Relaxed structures from a DFT study of Al on Hf's site in free-standing monolayer 1T-HfS2

They can include metastable forms and reference structures, such as a clean host or a free molecule. Learned potentials proposed many of the starting structures, and made any amorphous part.

A slab (AlHf35S72, charge +1, net moment 2 μB), relaxed in HSE06:
108
Lattice="21.8967 0 0 -10.9484 18.9631 0 0 0 19" pbc="T T F"
S 1.752 1.013 8.102
S 5.459 1.044 8.062
S 9.12 1.047 8.065
S 12.778 1.046 8.068
S 16.437 1.043 8.066
S 20.141 1.013 8.104
S 0 4.214 8.071
S 3.632 4.206 8.066
S 7.296 4.212 8.057
S 10.948 4.211 8.058
S 14.6 4.211 8.055
S 18.264 4.204 8.064
S -1.816 7.369 8.074
S 1.817 7.371 8.078
S 5.465 7.374 8.067
S 9.121 7.375 8.057
S 12.774 7.374 8.054
S 16.431 7.372 8.061
S -3.644 10.536 8.066
S 0.002 10.533 8.075
S 3.646 10.537 8.075
S 7.294 10.542 8.066
S 10.947 10.538 8.051
S 14.601 10.542 8.057
S -5.473 13.705 8.067
S -1.824 13.697 8.073
S 1.827 13.697 8.079
S 5.472 13.705 8.079
S 9.12 13.716 8.063
S 12.773 13.716 8.057
S -7.298 16.857 8.063
S -3.655 16.852 8.072
S 0.002 16.852 8.074
S 3.656 16.851 8.08
S 7.296 16.855 8.072
S 10.946 16.94 8.102
Al 0 0 9.497
Hf 3.581 -0.001 9.502
Hf 7.274 0.001 9.499
Hf 10.949 0 9.502
Hf 14.623 0 9.505
Hf 18.316 0 9.506
Hf -1.79 3.099 9.506
Hf 1.788 3.1 9.508
Hf 5.452 3.148 9.481
Hf 16.444 3.149 9.481
Hf 9.117 3.156 9.49
Hf 12.78 3.156 9.49
Hf -3.637 6.299 9.499
Hf 0 6.296 9.525
Hf 3.637 6.299 9.503
Hf 7.291 6.317 9.49
Hf 10.949 6.321 9.487
Hf 14.605 6.318 9.486
Hf -5.474 9.481 9.492
Hf -1.826 9.473 9.507
Hf 1.825 9.473 9.512
Hf 5.474 9.482 9.503
Hf 9.123 9.49 9.487
Hf 12.773 9.49 9.482
Hf -3.657 12.645 9.503
Hf 0 12.642 9.509
Hf 3.657 12.645 9.514
Hf -7.312 12.664 9.491
Hf 7.312 12.664 9.501
Hf 10.948 12.668 9.475
Hf -5.495 15.815 9.516
Hf -1.832 15.807 9.508
Hf 1.831 15.807 9.514
Hf 5.494 15.815 9.527
Hf -9.158 15.863 9.5
Hf 9.155 15.865 9.509
S -0.001 2.023 10.906
S 3.652 2.107 10.938
S 7.294 2.111 10.926
S 10.948 2.112 10.928
S 14.603 2.113 10.928
S 18.244 2.108 10.939
S -1.828 5.252 10.941
S 1.826 5.251 10.943
S 5.476 5.26 10.927
S 9.124 5.267 10.923
S 12.774 5.269 10.921
S 16.42 5.262 10.924
S -3.655 8.423 10.93
S -0.002 8.427 10.945
S 3.653 8.422 10.938
S 7.304 8.426 10.928
S 10.95 8.43 10.919
S 14.594 8.427 10.921
S -5.482 11.589 10.927
S -1.829 11.588 10.937
S 1.825 11.588 10.943
S 5.483 11.589 10.937
S 9.132 11.591 10.924
S 12.767 11.591 10.918
S -3.652 14.749 10.94
S 3.65 14.75 10.949
S 10.95 14.745 10.934
S -7.313 14.755 10.933
S -0.002 14.75 10.942
S 7.314 14.755 10.943
S -5.488 17.917 10.937
S -1.83 17.915 10.934
S 1.827 17.916 10.938
S 5.487 17.919 10.944
S -9.195 17.951 10.901
S 9.195 17.952 10.906

A slab (AlHf35S72, charge +1), relaxed in HSE06:
108
Lattice="21.8967 0 0 -10.9484 18.9631 0 0 0 19" pbc="T T F"
S 19.954 1.026 7.694
S 18.226 4.223 7.839
S 16.363 1.056 7.891
S 0.132 4.23 7.938
S -1.836 7.389 7.908
S -0.005 10.549 7.933
S 1.812 13.699 7.944
S 5.483 13.664 7.947
S 3.62 16.849 7.93
S 7.298 16.797 7.907
S 12.728 1.055 7.976
S 10.92 4.204 8.023
S 14.582 4.208 7.955
S 1.875 7.384 7.957
S 5.512 7.373 8.005
S 9.118 7.36 8.033
S 12.762 7.367 7.997
S 16.42 7.364 7.955
S 3.672 10.533 7.957
S 7.316 10.519 7.991
S 10.952 10.529 8.02
S 14.59 10.534 8.005
S -3.671 10.553 7.961
S 9.138 13.645 7.983
S -1.857 13.719 7.986
S 11.025 16.688 7.952
S -0.044 16.866 7.991
S 9.058 1.051 8.068
S 3.705 4.21 8.065
S 7.265 4.186 8.1
S -5.504 13.752 8.053
S 12.785 13.752 8.12
S -3.723 16.877 8.096
S 5.296 0.986 8.306
S -7.364 17.015 8.314
Al 10.388 18.624 8.822
S 1.32 1.006 8.885
Hf 20.034 3.178 9.126
Hf 16.402 3.14 9.349
Hf -0.028 6.391 9.31
Hf 5.454 15.781 9.333
Hf 7.227 18.935 9.278
Hf 12.763 3.155 9.418
Hf 14.599 6.311 9.4
Hf 18.235 6.331 9.366
Hf 3.726 6.431 9.442
Hf -1.835 9.51 9.362
Hf 1.821 9.517 9.361
Hf 5.5 9.519 9.429
Hf 12.777 9.47 9.442
Hf 16.411 9.486 9.409
Hf -3.663 12.638 9.428
Hf 3.638 12.65 9.376
Hf 7.304 12.626 9.422
Hf -0.014 12.659 9.377
Hf 9.104 15.729 9.399
Hf 1.806 15.8 9.383
Hf -0.021 18.955 9.444
Hf 3.616 18.95 9.36
Hf 7.276 0.002 9.535
Hf 9.126 3.16 9.496
Hf 7.324 6.318 9.499
Hf 10.957 6.319 9.451
Hf 9.138 9.478 9.458
Hf 10.969 12.631 9.462
Hf 14.574 12.641 9.466
Hf -1.841 15.808 9.45
Hf 5.496 3.137 9.606
Hf 1.934 3.467 9.557
Hf -5.483 15.773 9.569
Hf -9.116 15.845 9.746
Hf -7.301 18.844 10.059
S 0.204 1.836 10.507
S 9.186 17.985 10.629
S 18.35 2.105 10.678
S -1.792 5.161 10.7
S 14.636 2.092 10.809
S 16.459 5.232 10.793
S -3.621 8.393 10.804
S -0.01 8.434 10.786
S 14.618 8.4 10.849
S -1.815 11.574 10.824
S 1.816 11.595 10.809
S 5.453 11.604 10.846
S 0.009 14.737 10.838
S 3.647 14.754 10.802
S 7.262 14.755 10.822
S 1.837 17.899 10.831
S 5.483 17.911 10.763
S 10.977 2.097 10.885
S 5.463 5.336 10.933
S 9.144 5.274 10.917
S 12.8 5.252 10.855
S 1.785 5.424 10.924
S 10.959 8.418 10.884
S 3.632 8.478 10.856
S 7.292 8.451 10.887
S -5.451 11.546 10.864
S 9.103 11.581 10.878
S 12.769 11.555 10.899
S -3.622 14.713 10.915
S 10.837 14.709 10.938
S -1.803 17.893 10.911
S 7.332 2.112 10.987
S -7.254 14.649 10.998
S 3.605 2.245 11.063
S -5.346 17.832 11.149
S -9.027 17.692 11.306

A slab (AlHf35S72, charge +1), relaxed in HSE06:
108
Lattice="21.8967 0 0 -10.9484 18.9631 0 0 0 19" pbc="T T F"
S 19.96 1.02 7.703
S 16.362 1.058 7.903
S 0.132 4.237 7.946
S 18.227 4.227 7.85
S -1.834 7.393 7.931
S 3.62 16.848 7.947
S 7.297 16.794 7.916
S 12.73 1.058 7.995
S 10.925 4.209 8.049
S 14.584 4.213 7.979
S 1.879 7.388 7.98
S 5.517 7.375 8.033
S 12.765 7.368 8.03
S 16.421 7.366 7.982
S -0.002 10.549 7.962
S 3.675 10.531 7.987
S 7.319 10.516 8.022
S 14.593 10.532 8.034
S -3.668 10.552 7.99
S 9.14 13.639 8.002
S -1.853 13.716 8.011
S 1.815 13.697 7.969
S 5.485 13.66 7.969
S 11.024 16.697 7.968
S -0.04 16.865 8.011
S 9.065 1.055 8.083
S 3.713 4.216 8.072
S 7.274 4.192 8.119
S 9.124 7.361 8.065
S 10.955 10.526 8.051
S -5.499 13.747 8.073
S 12.787 13.749 8.138
S -3.716 16.875 8.109
S 5.307 0.989 8.306
S -7.356 17.007 8.316
S 1.342 1.012 8.845
Al 10.398 18.633 8.85
Hf 20.036 3.178 9.128
Hf -0.025 6.389 9.328
Hf 7.23 18.934 9.282
Hf 16.406 3.14 9.365
Hf 12.767 3.155 9.441
Hf -3.657 6.331 9.387
Hf 14.603 6.312 9.429
Hf -1.831 9.509 9.391
Hf 1.823 9.516 9.39
Hf 16.414 9.487 9.438
Hf 3.64 12.649 9.402
Hf 7.307 12.626 9.447
Hf -0.01 12.659 9.405
Hf 9.105 15.73 9.406
Hf 1.809 15.799 9.404
Hf 5.456 15.78 9.35
Hf 3.619 18.95 9.376
Hf 7.281 0.002 9.544
Hf 9.131 3.16 9.518
Hf 7.328 6.319 9.528
Hf 10.961 6.32 9.484
Hf 3.729 6.432 9.463
Hf 5.503 9.519 9.459
Hf 9.142 9.479 9.492
Hf 12.781 9.471 9.475
Hf -3.66 12.638 9.455
Hf 10.973 12.633 9.487
Hf 14.577 12.643 9.489
Hf -1.838 15.808 9.471
Hf -0.017 18.955 9.462
Hf 5.502 3.138 9.613
Hf 1.941 3.464 9.554
Hf -5.48 15.774 9.58
Hf -9.115 15.849 9.754
Hf -7.296 18.848 10.05
S 0.215 1.811 10.481
S 9.18 17.981 10.643
S 18.359 2.103 10.686
S -1.788 5.154 10.714
S 14.643 2.09 10.827
S 16.466 5.227 10.815
S -3.618 8.389 10.831
S -0.007 8.429 10.812
S 1.819 11.596 10.837
S 3.651 14.758 10.823
S 7.267 14.76 10.839
S 1.841 17.901 10.849
S 5.488 17.914 10.775
S 10.98 2.095 10.906
S 12.806 5.25 10.885
S 9.146 5.27 10.945
S 1.787 5.411 10.936
S 7.294 8.45 10.918
S 10.963 8.418 10.919
S 14.623 8.4 10.88
S 3.635 8.474 10.883
S -5.449 11.55 10.891
S -1.812 11.575 10.852
S 5.456 11.606 10.874
S 9.107 11.586 10.905
S 12.773 11.56 10.926
S -3.621 14.718 10.934
S 0.011 14.74 10.862
S -1.803 17.896 10.927
S 7.331 2.109 11
S 5.464 5.329 10.953
S -7.253 14.657 11.013
S 10.84 14.717 10.951
S 3.606 2.242 11.064
S -5.348 17.837 11.153
S -9.033 17.712 11.297

A slab (AlHf35S72, net moment 1 μB), relaxed in HSE06:
108
Lattice="21.8967 0 0 -10.9484 18.9631 0 0 0 19" pbc="T T F"
S 20.132 0.943 8.029
S 16.414 1.031 8.026
S 14.598 4.205 8.031
S 18.236 4.218 7.964
S 0.068 4.255 7.997
S -1.826 7.393 8.033
S 12.776 7.37 8.045
S 16.432 7.374 8.041
S 7.29 16.817 8.044
S 9.095 1.043 8.091
S 12.761 1.039 8.063
S 3.695 4.224 8.058
S 7.297 4.206 8.087
S 10.945 4.204 8.058
S 1.849 7.392 8.055
S 5.486 7.38 8.063
S 9.124 7.369 8.06
S -0.004 10.55 8.065
S 3.652 10.544 8.068
S 7.298 10.533 8.06
S 10.951 10.531 8.055
S 14.603 10.542 8.062
S -3.653 10.551 8.068
S -5.484 13.722 8.098
S -1.838 13.707 8.091
S 1.815 13.699 8.079
S 5.467 13.691 8.07
S 9.119 13.682 8.059
S 12.775 13.714 8.087
S 3.639 16.841 8.068
S -3.68 16.862 8.117
S -0.018 16.851 8.088
S 10.945 16.862 8.091
S 5.392 1.031 8.163
S -7.317 16.921 8.165
S 1.647 1.034 8.334
Hf 20.075 3.118 9.281
Hf 16.435 3.136 9.441
Hf 7.342 18.95 9.435
Hf 7.283 0.001 9.537
Hf 5.494 3.154 9.549
Hf 9.133 3.16 9.507
Hf 12.782 3.151 9.479
Hf 1.901 3.293 9.496
Hf -3.64 6.308 9.464
Hf -0.016 6.335 9.451
Hf 7.315 6.323 9.509
Hf 10.96 6.32 9.485
Hf 14.609 6.311 9.466
Hf 3.682 6.377 9.5
Hf -1.829 9.49 9.492
Hf 1.819 9.496 9.489
Hf 5.488 9.505 9.499
Hf 9.131 9.484 9.49
Hf 12.777 9.48 9.482
Hf 16.419 9.481 9.489
Hf -3.661 12.645 9.521
Hf 3.648 12.65 9.507
Hf 10.948 12.646 9.49
Hf -0.006 12.652 9.514
Hf 7.304 12.651 9.498
Hf 14.58 12.65 9.513
Hf -1.839 15.808 9.534
Hf 1.822 15.805 9.515
Hf 5.479 15.804 9.506
Hf 9.126 15.806 9.497
Al 10.828 18.751 9.493
Hf 0.001 18.959 9.51
Hf 3.667 18.951 9.487
Hf -5.502 15.801 9.56
Hf 12.74 15.833 9.562
Hf -7.337 18.945 9.716
S 0.074 1.94 10.658
S 18.315 2.122 10.833
S -1.802 5.184 10.836
S 10.964 2.111 10.932
S 14.627 2.111 10.902
S 16.443 5.244 10.883
S 1.811 5.309 10.939
S 5.478 5.297 10.944
S 9.139 5.271 10.934
S 12.789 5.262 10.909
S -3.644 8.398 10.909
S -0.004 8.422 10.912
S 3.648 8.441 10.936
S 7.306 8.435 10.93
S 10.956 8.421 10.918
S 14.602 8.411 10.911
S -5.481 11.571 10.937
S -1.831 11.581 10.941
S 1.821 11.587 10.937
S 5.473 11.587 10.937
S 9.123 11.579 10.926
S 12.765 11.572 10.93
S 3.646 14.749 10.942
S 7.291 14.739 10.936
S 1.829 17.916 10.937
S 5.492 17.92 10.911
S 9.136 17.91 10.9
S 7.315 2.115 10.967
S 3.65 2.186 10.999
S -7.314 14.73 10.973
S -3.656 14.744 10.969
S -0.005 14.75 10.953
S 10.919 14.721 10.952
S -9.251 17.907 10.965
S -5.466 17.902 11.036
S -1.83 17.917 10.959

A slab (AlHf35S72, charge +2, net moment 1 μB), relaxed in rev-vdW-DF2:
108
Lattice="21.7761 0 0 -10.888 18.8586 0 0 0 19" pbc="T T F"
S 19.852 0.983 7.711
S 18.106 4.204 7.814
S 16.266 1.042 7.896
S 0.135 4.207 7.906
S -1.831 7.35 7.896
S 1.876 7.348 7.947
S -0.004 10.494 7.93
S 7.256 16.693 7.927
S 3.599 16.751 7.942
S 12.656 1.048 7.982
S 3.706 4.194 8.043
S 10.863 4.184 8.026
S 14.499 4.187 7.957
S 5.484 7.335 8.008
S 9.073 7.325 8.037
S 12.693 7.334 8.004
S 16.327 7.329 7.957
S -3.657 10.5 7.965
S 3.656 10.479 7.961
S 7.276 10.466 8
S 10.893 10.478 8.033
S 14.509 10.488 8.021
S -1.85 13.646 7.993
S 1.802 13.624 7.952
S 5.453 13.591 7.962
S 9.086 13.577 8.006
S 10.953 16.627 8.016
S -0.045 16.771 8
S 9.014 1.046 8.071
S 7.235 4.168 8.096
S -5.481 13.677 8.068
S 12.713 13.681 8.135
S -3.7 16.782 8.1
S 5.285 0.987 8.283
S -7.323 16.907 8.302
S 1.431 1.007 8.72
Al 10.36 18.567 8.975
Hf 19.913 3.158 9.087
Hf -0.023 6.342 9.3
Hf 7.187 18.827 9.302
Hf 12.694 3.137 9.439
Hf 16.311 3.118 9.367
Hf 14.522 6.274 9.417
Hf 18.137 6.294 9.379
Hf 16.318 9.434 9.434
Hf -1.823 9.45 9.368
Hf 1.808 9.458 9.375
Hf 5.471 9.464 9.45
Hf -0.015 12.587 9.397
Hf 3.615 12.575 9.403
Hf 1.793 15.713 9.411
Hf 5.417 15.693 9.373
Hf 3.596 18.845 9.388
Hf 7.241 0.004 9.55
Hf 9.082 3.145 9.517
Hf 1.947 3.433 9.525
Hf 7.286 6.284 9.515
Hf 10.9 6.284 9.474
Hf 3.705 6.396 9.461
Hf 9.088 9.425 9.482
Hf 12.708 9.417 9.472
Hf -3.643 12.568 9.452
Hf 7.261 12.557 9.456
Hf 10.904 12.564 9.497
Hf 14.49 12.577 9.51
Hf 9.043 15.649 9.451
Hf -1.833 15.722 9.48
Hf -0.018 18.852 9.469
Hf 5.479 3.124 9.618
Hf -5.456 15.693 9.593
Hf -9.08 15.761 9.768
Hf -7.255 18.763 10.033
S 0.213 1.736 10.408
S 18.265 2.106 10.699
S -1.776 5.115 10.706
S 9.076 17.864 10.735
S 14.558 2.083 10.847
S 16.372 5.202 10.825
S -3.594 8.34 10.835
S -0.011 8.375 10.807
S 1.801 11.525 10.847
S 5.443 17.814 10.81
S 10.918 2.087 10.925
S 12.733 5.225 10.894
S 1.767 5.372 10.931
S 3.606 8.429 10.892
S 7.251 8.404 10.926
S 10.897 8.371 10.928
S 14.54 8.352 10.891
S -5.417 11.481 10.913
S -1.805 11.501 10.859
S 5.416 11.534 10.892
S 9.05 11.513 10.927
S 0.007 14.648 10.882
S 3.619 14.667 10.852
S 7.209 14.662 10.882
S 1.823 17.798 10.875
S 7.295 2.102 11.021
S 9.094 5.247 10.954
S 5.437 5.308 10.966
S 12.696 11.491 10.951
S -7.216 14.583 11.048
S -3.602 14.629 10.957
S 10.78 14.624 10.995
S -1.794 17.794 10.952
S 3.591 2.243 11.079
S -5.324 17.743 11.171
S -9.019 17.655 11.289

A slab (AlHf35S72, charge +1), relaxed in r2SCAN+rVV10:
108
Lattice="21.7999 0 0 -10.8999 18.8793 0 0 0 19" pbc="T T F"
S 19.884 0.981 7.734
S 18.135 4.208 7.835
S 16.286 1.046 7.909
S 0.13 4.217 7.936
S -1.826 7.359 7.933
S 7.258 16.709 7.935
S 12.671 1.051 7.996
S 10.877 4.192 8.046
S 14.518 4.193 7.977
S 5.488 7.341 8.038
S 12.708 7.34 8.029
S 16.348 7.336 7.982
S 1.873 7.354 7.986
S -3.654 10.507 7.997
S -0.004 10.5 7.97
S 3.655 10.484 7.996
S 7.283 10.473 8.028
S 14.526 10.494 8.04
S 1.803 13.632 7.981
S 5.455 13.6 7.984
S 9.095 13.591 8.022
S -1.848 13.653 8.021
S 10.96 16.676 8.035
S -0.043 16.786 8.017
S 3.601 16.766 7.957
S 9.025 1.05 8.083
S 3.71 4.201 8.062
S 7.245 4.176 8.117
S 9.083 7.333 8.064
S 10.905 10.488 8.057
S -5.479 13.686 8.084
S 12.725 13.694 8.146
S -3.7 16.798 8.114
S 5.295 0.997 8.289
S -7.323 16.919 8.306
S 1.429 1.021 8.715
Al 10.376 18.601 9.004
Hf 19.935 3.157 9.098
Hf -0.024 6.347 9.333
Hf 7.194 18.842 9.296
Hf 12.709 3.141 9.443
Hf 16.329 3.122 9.37
Hf -3.64 6.303 9.391
Hf 14.539 6.285 9.43
Hf 16.338 9.447 9.444
Hf -1.824 9.461 9.399
Hf 1.809 9.469 9.403
Hf -0.014 12.6 9.421
Hf 3.62 12.59 9.419
Hf 1.796 15.727 9.418
Hf 5.425 15.708 9.376
Hf 9.058 15.669 9.442
Hf 3.601 18.862 9.383
Hf 7.251 0 9.546
Hf 9.094 3.148 9.521
Hf 1.954 3.43 9.525
Hf 7.296 6.295 9.531
Hf 10.913 6.295 9.486
Hf 3.708 6.404 9.479
Hf 9.1 9.44 9.497
Hf 12.723 9.433 9.481
Hf 5.477 9.478 9.468
Hf -3.647 12.581 9.469
Hf 7.271 12.574 9.463
Hf 10.919 12.583 9.502
Hf 14.508 12.593 9.505
Hf -1.834 15.735 9.483
Hf -0.017 18.87 9.467
Hf 5.489 3.128 9.62
Hf -5.462 15.708 9.59
Hf -9.086 15.787 9.757
Hf -7.261 18.782 10.015
S 0.23 1.721 10.39
S 18.285 2.1 10.689
S -1.782 5.115 10.71
S 9.076 17.88 10.724
S 14.577 2.082 10.835
S 16.392 5.203 10.819
S -3.605 8.346 10.84
S -0.011 8.382 10.823
S 3.625 14.688 10.846
S 5.45 17.835 10.795
S 10.932 2.088 10.913
S 12.748 5.227 10.889
S 1.777 5.362 10.933
S 3.616 8.434 10.899
S 7.262 8.413 10.928
S 10.913 8.381 10.926
S 14.556 8.362 10.887
S -5.429 11.497 10.906
S -1.808 11.518 10.867
S 1.806 11.54 10.855
S 5.428 11.55 10.891
S 9.064 11.533 10.921
S 12.714 11.51 10.941
S -3.608 14.653 10.95
S 0.007 14.672 10.879
S 7.223 14.688 10.869
S -1.797 17.818 10.938
S 1.827 17.822 10.862
S 7.302 2.1 11.008
S 9.107 5.248 10.95
S 5.443 5.306 10.963
S -7.229 14.604 11.029
S 10.797 14.653 10.976
S 3.597 2.236 11.067
S -5.335 17.769 11.151
S -9.022 17.682 11.266

A slab (AlHf35S72, charge +1), relaxed in rev-vdW-DF2:
108
Lattice="21.7761 0 0 -10.888 18.8586 0 0 0 19" pbc="T T F"
S 19.862 0.982 7.711
S 18.111 4.207 7.817
S 16.268 1.048 7.888
S 0.139 4.214 7.917
S -1.828 7.353 7.912
S -0.004 10.489 7.946
S 3.598 16.749 7.932
S 7.258 16.688 7.916
S 12.655 1.053 7.979
S 10.864 4.189 8.04
S 14.502 4.192 7.965
S 1.877 7.347 7.967
S 5.488 7.33 8.029
S 12.693 7.333 8.024
S 16.328 7.328 7.971
S -3.654 10.498 7.982
S 3.656 10.471 7.977
S 7.279 10.457 8.018
S 14.508 10.481 8.034
S -1.849 13.639 8.002
S 1.801 13.618 7.955
S 5.454 13.581 7.963
S 9.087 13.569 8.011
S 10.956 16.634 8.019
S -0.045 16.771 7.997
S 9.013 1.052 8.073
S 3.712 4.194 8.057
S 7.237 4.173 8.116
S 9.073 7.324 8.062
S 10.893 10.474 8.053
S -5.477 13.675 8.076
S 12.711 13.68 8.142
S -3.7 16.781 8.102
S 5.282 0.995 8.291
S -7.32 16.908 8.311
S 1.443 1.015 8.717
Al 10.367 18.572 8.985
Hf 19.914 3.16 9.088
Hf -0.024 6.344 9.318
Hf 7.187 18.821 9.285
Hf 12.695 3.138 9.444
Hf 16.313 3.118 9.368
Hf -3.637 6.3 9.391
Hf 14.525 6.277 9.434
Hf 16.319 9.44 9.448
Hf -1.822 9.454 9.391
Hf 1.807 9.461 9.392
Hf -0.015 12.589 9.408
Hf 3.615 12.576 9.408
Hf 9.047 15.648 9.444
Hf 1.794 15.71 9.405
Hf 5.418 15.689 9.36
Hf 3.598 18.842 9.374
Hf 7.244 0.001 9.547
Hf 9.084 3.145 9.529
Hf 1.951 3.434 9.534
Hf 7.29 6.287 9.543
Hf 10.903 6.288 9.495
Hf 3.707 6.401 9.479
Hf 9.091 9.428 9.507
Hf 12.71 9.421 9.491
Hf 5.472 9.469 9.469
Hf -3.644 12.568 9.467
Hf 7.264 12.558 9.464
Hf 10.909 12.566 9.508
Hf 14.489 12.583 9.51
Hf -1.833 15.72 9.478
Hf -0.016 18.85 9.463
Hf 5.483 3.125 9.636
Hf -5.456 15.692 9.596
Hf -9.076 15.771 9.777
Hf -7.248 18.764 10.039
S 0.213 1.733 10.4
S 18.272 2.098 10.693
S -1.776 5.11 10.715
S 9.068 17.862 10.729
S 14.565 2.076 10.844
S 16.377 5.195 10.832
S -0.009 8.376 10.825
S 3.622 14.673 10.846
S 5.445 17.814 10.796
S 10.925 2.082 10.928
S 12.738 5.219 10.907
S 1.767 5.368 10.946
S -3.595 8.337 10.85
S 3.607 8.428 10.91
S 7.251 8.406 10.948
S 10.902 8.371 10.949
S 14.543 8.352 10.906
S -5.419 11.483 10.922
S -1.802 11.507 10.873
S 1.804 11.529 10.856
S 5.417 11.539 10.901
S 9.051 11.52 10.94
S 0.01 14.656 10.882
S 7.209 14.671 10.877
S -1.79 17.796 10.948
S 1.828 17.8 10.866
S 7.299 2.096 11.029
S 9.099 5.242 10.973
S 5.435 5.306 10.984
S 12.7 11.497 10.962
S -3.599 14.637 10.962
S 10.778 14.634 10.997
S 3.591 2.242 11.093
S -7.217 14.584 11.052
S -5.319 17.746 11.175
S -9.024 17.666 11.289

A slab (AlHf35S72, net moment 1 μB), relaxed in r2SCAN+rVV10:
108
Lattice="21.7999 0 0 -10.8999 18.8793 0 0 0 19" pbc="T T F"
S 5.435 1.035 8.049
S 7.262 4.191 8.038
S 10.899 4.188 8.041
S 14.536 4.19 8.047
S 9.079 7.34 8.04
S 12.719 7.339 8.043
S 10.898 10.487 8.04
S 1.748 1.009 8.093
S 9.079 1.035 8.053
S 12.719 1.035 8.057
S 16.361 1.035 8.059
S 20.046 1.008 8.097
S -0.002 4.202 8.067
S 3.614 4.188 8.053
S 18.18 4.188 8.06
S -1.809 7.34 8.083
S 1.804 7.34 8.08
S 5.436 7.341 8.056
S 16.36 7.34 8.063
S -3.627 10.487 8.079
S -0.003 10.485 8.089
S 3.622 10.489 8.078
S 7.256 10.492 8.056
S 14.54 10.491 8.058
S -5.446 13.637 8.072
S -1.817 13.629 8.084
S 1.812 13.63 8.086
S 5.441 13.638 8.077
S 9.077 13.648 8.053
S 12.718 13.646 8.05
S -7.264 16.776 8.056
S -3.638 16.77 8.07
S -0.001 16.769 8.073
S 3.634 16.769 8.077
S 7.258 16.776 8.066
S 10.895 16.857 8.092
Al 0.002 0.001 9.499
Hf 1.782 3.086 9.498
Hf 5.427 3.131 9.467
Hf 9.074 3.14 9.475
Hf 12.721 3.138 9.48
Hf 16.369 3.13 9.478
Hf 20.013 3.087 9.498
Hf -0.002 6.266 9.534
Hf 3.619 6.269 9.499
Hf 7.257 6.285 9.475
Hf 10.898 6.29 9.473
Hf 14.54 6.286 9.483
Hf 18.177 6.27 9.506
Hf -1.818 9.429 9.526
Hf 1.815 9.428 9.525
Hf 5.448 9.436 9.499
Hf 9.081 9.443 9.476
Hf 12.715 9.444 9.478
Hf 16.347 9.438 9.503
Hf -3.642 12.586 9.52
Hf -0.002 12.583 9.527
Hf 3.638 12.585 9.521
Hf 7.277 12.603 9.496
Hf 10.898 12.606 9.469
Hf 14.518 12.605 9.496
Hf -5.474 15.74 9.517
Hf -1.826 15.734 9.516
Hf 1.821 15.733 9.521
Hf 5.469 15.741 9.527
Hf 9.114 15.785 9.498
Hf 12.68 15.788 9.49
Hf -7.332 18.875 9.497
Hf -3.658 18.877 9.491
Hf 0 18.875 9.496
Hf 3.657 18.875 9.5
Hf 7.333 18.875 9.504
S -0.001 2.019 10.904
S 3.639 2.097 10.93
S 7.26 2.101 10.917
S 10.896 2.101 10.92
S 14.534 2.101 10.924
S 18.161 2.097 10.938
S -1.821 5.224 10.948
S 1.821 5.224 10.945
S 5.454 5.232 10.919
S 9.082 5.24 10.911
S 12.712 5.241 10.915
S 16.343 5.234 10.927
S -3.643 8.38 10.946
S 3.641 8.378 10.942
S 7.273 8.382 10.92
S 10.898 8.386 10.913
S 14.523 8.384 10.925
S -5.463 11.534 10.941
S 5.46 11.531 10.94
S 9.091 11.533 10.919
S 12.706 11.534 10.92
S -7.284 14.687 10.936
S 7.281 14.684 10.943
S 10.901 14.673 10.929
S -5.464 17.838 10.936
S -1.824 17.838 10.936
S 1.816 17.837 10.94
S 5.459 17.837 10.945
S -9.15 17.864 10.898
S 9.151 17.864 10.903
S -0.001 8.385 10.962
S -1.823 11.534 10.959
S 1.818 11.533 10.959
S -3.64 14.685 10.951
S -0.004 14.686 10.956
S 3.633 14.681 10.957
